Relaxed surfaces of AsCu11 (P4/mmm)

Miller indices refer to the conventional cell with roughly a = 3.6 Å, c = 10.8 Å. A slab's termination, or an adsorbate's site, needn't be the most stable one. Unless it was free, the lattice is the bulk crystal's, which may come from another functional.

A (001) slab (2 As and 22 Cu atoms), relaxed in r2SCAN:
24
Lattice="5.1496 0 0 0 5.1496 0 0 0 24.8874" pbc="T T F"
As 0 0 7.369
Cu 2.575 0 7.369
Cu 1.281 1.337 8.963
Cu 3.868 1.337 8.963
Cu 1.281 3.812 8.963
Cu 3.868 3.812 8.963
Cu 0 0 10.722
Cu 2.575 0 10.694
Cu 0 2.575 10.716
Cu 2.575 2.575 10.685
Cu 1.287 1.287 12.444
Cu 3.862 1.287 12.444
Cu 1.287 3.862 12.444
Cu 3.862 3.862 12.444
Cu 0 0 14.203
Cu 2.575 0 14.171
Cu 0 2.575 14.194
Cu 2.575 2.575 14.165
Cu 1.294 1.238 15.924
Cu 3.856 1.238 15.924
Cu 1.294 3.912 15.924
Cu 3.856 3.912 15.924
Cu 0 2.575 17.518
As 2.575 2.575 17.519

A (001) slab (1 As and 11 Cu atoms), relaxed in r2SCAN with the first 4 atoms held:
12
Lattice="3.6413 0 0 0 3.6413 0 0 0 23.0033" pbc="T T F"
Cu 1.821 0 10.56
Cu 0 1.821 10.56
Cu 0 0 12.285
Cu 1.821 1.821 12.305
Cu 1.821 0 7.116
Cu 0 1.821 7.116
Cu 0 0 8.811
Cu 1.821 1.821 8.8
Cu 1.821 0 14.06
Cu 0 1.821 14.06
Cu 1.821 1.821 15.808
As 0 0 15.908

A (113) slab (5 As and 55 Cu atoms), relaxed in r2SCAN:
60
Lattice="5.1496 0 0 2.5748 13.2353 0 0 0 22.6116" pbc="T T F"
As 5.151 8.764 6.945
Cu 2.574 4.251 7.138
Cu 1.28 6.444 7.127
Cu 3.868 6.445 7.129
Cu 2.575 8.748 7.098
Cu 1.286 2.062 7.184
Cu 3.861 2.062 7.184
Cu 5.149 4.25 7.171
Cu 3.861 10.947 7.216
Cu 6.438 10.947 7.215
Cu 2.574 13.112 7.214
Cu 5.149 13.123 7.217
Cu 1.289 0.579 9.238
Cu 3.859 0.579 9.238
Cu 5.149 2.743 9.195
Cu 2.574 2.767 9.205
Cu 3.869 4.949 9.186
Cu 1.281 4.95 9.186
As 2.573 7.219 9.224
Cu 5.149 7.277 9.176
Cu 3.881 9.457 9.251
Cu 6.418 9.457 9.251
Cu 2.574 11.628 9.251
Cu 5.149 11.647 9.271
Cu 3.868 3.448 11.25
Cu 2.575 1.268 11.292
Cu 5.149 1.278 11.28
Cu 1.281 3.448 11.251
Cu 2.575 5.722 11.306
As 5.15 5.722 11.306
Cu 2.575 10.175 11.32
Cu 5.15 10.166 11.331
Cu 3.862 12.339 11.306
Cu 6.437 12.339 11.306
Cu 3.868 7.996 11.361
Cu 6.431 7.995 11.362
Cu 2.575 13.032 13.34
Cu 1.269 1.986 13.361
Cu 3.881 1.987 13.36
As 2.576 4.225 13.388
Cu 5.15 4.167 13.436
Cu 1.281 6.494 13.426
Cu 3.868 6.493 13.426
Cu 2.576 8.676 13.407
Cu 5.15 8.701 13.417
Cu 3.86 10.864 13.374
Cu 6.44 10.864 13.374
Cu 5.151 13.051 13.361
Cu 1.289 0.496 15.396
Cu 3.861 0.496 15.397
Cu 5.15 7.194 15.441
Cu 3.863 9.381 15.427
Cu 6.438 9.381 15.427
Cu 2.576 11.556 15.394
Cu 5.15 11.567 15.398
Cu 2.575 2.696 15.513
Cu 1.281 4.999 15.483
Cu 3.869 4.999 15.484
Cu 2.576 7.192 15.474
As 5.148 2.68 15.667

A (112) slab (5 As and 55 Cu atoms), relaxed in r2SCAN with the first 22 atoms held:
60
Lattice="5.1496 0 0 0 11.9174 0 0 0 25.343" pbc="T T F"
Cu 0 8.58 10.553
As 2.575 8.58 10.553
Cu 1.287 6.324 10.9
Cu 3.862 6.324 10.9
Cu 0 4.177 11.298
Cu 2.575 4.195 11.307
Cu 1.287 2.065 11.714
Cu 3.862 2.065 11.714
Cu 0 11.852 12.121
Cu 2.575 11.87 12.13
Cu 1.287 9.723 12.528
Cu 3.862 9.723 12.528
As 0 7.467 12.875
Cu 2.575 7.467 12.875
Cu 1.287 5.212 13.222
Cu 3.862 5.212 13.222
Cu 0 3.082 13.629
Cu 2.575 3.064 13.62
Cu 1.287 0.952 14.036
Cu 3.862 0.952 14.036
Cu 2.575 10.74 14.443
Cu 0 10.757 14.452
Cu 1.287 4.165 7.24
Cu 3.863 4.165 7.24
Cu 0 2.07 7.57
Cu 2.575 2.052 7.57
Cu 1.286 11.86 7.946
Cu 3.864 11.86 7.946
As 0 9.677 8.057
Cu 2.575 9.702 8.211
Cu 1.28 7.476 8.584
Cu 3.87 7.476 8.584
Cu 0 5.358 8.973
Cu 2.575 5.353 8.953
Cu 1.294 3.162 9.44
Cu 3.856 3.162 9.44
Cu 0 1.022 9.844
Cu 2.575 0.987 9.825
Cu 1.263 10.772 10.212
Cu 3.886 10.772 10.212
Cu 1.282 8.603 14.846
Cu 3.868 8.603 14.846
Cu 0 6.306 15.248
As 2.575 6.347 15.177
Cu 1.269 4.144 15.535
Cu 3.881 4.144 15.535
Cu 0 1.976 15.893
Cu 2.575 2.007 15.906
Cu 1.292 11.717 16.371
Cu 3.857 11.717 16.371
Cu 0 9.611 16.745
Cu 2.575 9.612 16.777
Cu 1.281 7.477 17.128
Cu 3.869 7.477 17.128
Cu 2.575 5.257 17.536
As 0 5.271 17.709
Cu 1.287 3.101 17.802
Cu 3.862 3.101 17.802
Cu 0 0.983 18.093
Cu 2.575 1.01 18.093
